Relaxed structures: Cmcm VB(010) on P42/nmc ZrO2(100)

6 cells of VB(010) on 3 of ZrO2(100), with [100] along [011]; the film is strained by +4.6% and −0.2% in the plane and −0.6% along its normal. The learned potential PET-MAD placed the film on the substrate, for up to three pairs of terminations. DFT then relaxed up to 6 Å on each side of the interface, with the rest of the substrate held and the rest of the film rigid, and the same atoms of each slab alone.

The interface (36 B, 66 O, 36 V and 33 Zr atoms), relaxed in r2SCAN+rVV10:
171
Lattice="3.5958 5.2012 0 -7.1917 5.2012 0 0 0 43.2" pbc="T T F"
O -5.395 6.178 6.53
O -1.799 6.178 6.53
O 1.797 6.178 6.53
O -1.799 3.429 6.585
O 1.797 3.429 6.585
O -1.799 8.63 6.585
Zr 0 2.107 6.87
Zr -3.596 7.309 6.87
Zr 0 7.309 6.87
Zr -5.393 4.759 8.135
Zr -1.797 4.759 8.135
Zr 1.799 4.759 8.135
O 0.001 0.749 8.389
O -3.597 3.389 8.422
O -0.001 3.389 8.422
O -3.594 5.95 8.389
O 0.001 5.95 8.389
O -3.597 8.59 8.422
O -5.396 4.185 10.199
O -1.8 4.185 10.199
O 1.796 4.185 10.199
O -1.797 1.598 10.354
Zr 0.003 2.546 10.357
O -5.393 6.799 10.354
O -1.797 6.799 10.354
Zr -3.593 7.747 10.357
Zr 0.003 7.747 10.357
O 0 1.041 12.041
O -3.596 3.642 12.041
O 0 3.642 12.041
Zr -5.394 5.201 12.041
Zr -1.798 5.201 12.041
Zr 1.798 5.201 12.041
O -3.596 6.242 12.041
O 0 6.242 12.041
O -3.596 8.843 12.041
O -1.798 1.56 13.839
Zr -3.596 2.601 13.839
Zr 0 2.601 13.839
O -5.394 4.16 13.839
O -1.798 4.16 13.839
O 1.798 4.16 13.839
O -5.394 6.761 13.839
O -1.798 6.761 13.839
Zr -3.596 7.802 13.839
O 0 1.041 15.637
O -3.596 3.642 15.637
O 0 3.642 15.637
Zr -5.394 5.201 15.637
Zr -1.798 5.201 15.637
Zr 1.798 5.201 15.637
O -3.596 6.242 15.637
O 0 6.242 15.637
O -3.596 8.843 15.637
O -1.798 1.56 17.435
Zr -3.596 2.601 17.435
Zr 0 2.601 17.435
O -5.394 4.16 17.435
O -1.798 4.16 17.435
O 1.798 4.16 17.435
O -5.394 6.761 17.435
O -1.798 6.761 17.435
Zr -3.596 7.802 17.435
O 0 1.041 19.233
O -3.596 3.642 19.233
O 0 3.642 19.233
Zr -5.394 5.201 19.233
Zr -1.798 5.201 19.233
Zr 1.798 5.201 19.233
O -3.596 6.242 19.233
O 0 6.242 19.233
O -3.596 8.843 19.233
O -5.417 6.814 20.901
O -1.835 1.549 20.992
Zr -0.027 2.536 21.047
Zr -3.612 2.64 21.045
O -1.819 4.133 20.986
O -5.337 4.16 21.042
Zr -3.634 7.773 21.002
O 1.902 4.151 21.123
O -1.842 6.684 21.068
O -0.069 0.811 22.607
Zr -1.878 5.223 22.685
O -3.781 6.094 22.728
O -0.045 6.331 22.686
O -0.048 3.723 22.781
Zr 1.689 5.215 22.837
O -3.406 3.611 22.855
O -3.181 8.53 22.926
Zr -5.54 4.968 22.993
Zr -3.956 7.334 24.493
Zr -0.11 7.521 24.575
O 2.308 3.946 24.664
O -5.89 6.522 24.676
O -2.046 6.633 24.67
O -1.695 2.574 24.761
Zr 0.248 3.213 24.865
O -4.57 4.277 24.897
O 0.239 5.375 24.892
V -1.686 2.772 26.744
V -4.108 4.495 26.654
V -6.413 6.26 26.68
V -2.268 7.036 26.723
V 2.518 3.717 26.754
V 0.13 5.355 26.759
B 0.419 3.204 27.306
B -4.353 6.682 27.32
B -0.18 7.54 27.289
B -1.988 4.906 27.387
B 2.249 5.842 27.381
B -2.585 9.26 27.374
B -5.555 7.551 28.333
B -1.378 8.397 28.322
B -0.778 4.061 28.381
B -3.18 5.798 28.358
B 1.016 6.681 28.355
B -3.757 10.158 28.367
V -0.459 1.913 29.005
V -2.895 3.617 29.014
V 1.327 4.504 29.005
V -5.266 5.379 28.989
V -1.078 6.263 29.004
V -3.473 7.971 28.993
V -0.778 4.069 30.667
V -3.174 5.806 30.667
V 1.022 6.679 30.665
V -5.57 7.539 30.655
V -1.374 8.404 30.659
V -3.769 10.142 30.673
B -0.476 1.906 31.317
B -2.873 3.639 31.317
B 1.322 4.506 31.317
B -5.27 5.373 31.317
B -1.075 6.24 31.317
B -3.472 7.974 31.317
B -1.674 2.773 32.329
B -4.072 4.506 32.329
B 0.124 5.373 32.329
B -6.469 6.24 32.329
B -2.274 7.107 32.329
B -4.671 8.841 32.329
V 0.423 3.207 32.967
V -1.974 4.94 32.967
V 2.221 5.807 32.967
V -4.371 6.674 32.967
V -0.176 7.541 32.967
V -2.573 9.275 32.967
V -1.673 2.772 34.628
V -4.07 4.506 34.628
V 0.125 5.373 34.628
V -6.467 6.24 34.628
V -2.272 7.107 34.628
V -4.669 8.84 34.628
B 0.425 3.206 35.271
B -1.972 4.94 35.271
B 2.223 5.807 35.271
B -4.369 6.674 35.271
B -0.174 7.541 35.271
B -2.571 9.274 35.271
B -0.774 4.071 36.289
B -3.171 5.805 36.289
B 1.024 6.671 36.289
B -5.568 7.538 36.289
B -1.373 8.405 36.289
B -3.77 10.139 36.289
V -0.474 1.905 36.811
V -2.871 3.639 36.811
V 1.324 4.506 36.811
V -5.268 5.373 36.811
V -1.073 6.24 36.811
V -3.47 7.973 36.811

The strained slab of Cmcm VB(010) alone (36 B and 36 V atoms), relaxed in r2SCAN+rVV10:
72
Lattice="3.5958 5.2012 0 -7.1917 5.2012 0 0 0 23.04" pbc="T T F"
V 0.594 0.992 6.5
V -1.803 2.726 6.5
V 2.392 3.593 6.5
V -4.2 4.46 6.5
V -0.005 5.327 6.5
V -2.402 7.06 6.5
B 0.294 3.16 7.03
B -2.103 4.893 7.03
B 2.092 5.76 7.03
B -4.5 6.627 7.03
B -0.305 7.494 7.03
B -2.702 9.228 7.03
B 1.493 2.293 8.068
B -0.904 4.026 8.068
B 3.291 4.893 8.068
B -3.301 5.76 8.068
B 0.894 6.627 8.068
B -1.503 8.361 8.068
V -0.604 1.859 8.687
V -3.002 3.593 8.687
V 1.193 4.46 8.687
V -5.399 5.327 8.687
V -1.204 6.194 8.687
V -3.601 7.927 8.687
V 1.493 2.293 10.371
V -0.904 4.026 10.371
V 3.291 4.893 10.371
V -3.301 5.76 10.371
V 0.894 6.627 10.371
V -1.504 8.361 10.371
B -0.605 1.859 11.017
B -3.002 3.593 11.017
B 1.193 4.46 11.017
B -5.399 5.327 11.017
B -1.204 6.193 11.017
B -3.601 7.927 11.017
B 0.594 0.993 12.029
B -1.803 2.726 12.029
B 2.392 3.593 12.029
B -4.2 4.46 12.029
B -0.005 5.327 12.029
B -2.403 7.06 12.029
V 0.294 3.16 12.667
V -2.103 4.894 12.667
V 2.092 5.761 12.667
V -4.5 6.628 12.667
V -0.305 7.494 12.667
V -2.702 9.228 12.667
V 0.596 0.992 14.328
V -1.801 2.726 14.328
V 2.394 3.593 14.328
V -4.199 4.46 14.328
V -0.003 5.326 14.328
V -2.401 7.06 14.328
B 0.296 3.16 14.971
B -2.101 4.893 14.971
B 2.094 5.76 14.971
B -4.498 6.627 14.971
B -0.303 7.494 14.971
B -2.7 9.228 14.971
B 1.494 2.291 15.99
B -0.903 4.024 15.99
B 3.292 4.891 15.99
B -3.3 5.758 15.99
B 0.895 6.625 15.99
B -1.502 8.359 15.99
V -0.603 1.859 16.511
V -3 3.592 16.511
V 1.195 4.459 16.511
V -5.397 5.326 16.511
V -1.202 6.193 16.511
V -3.599 7.927 16.511
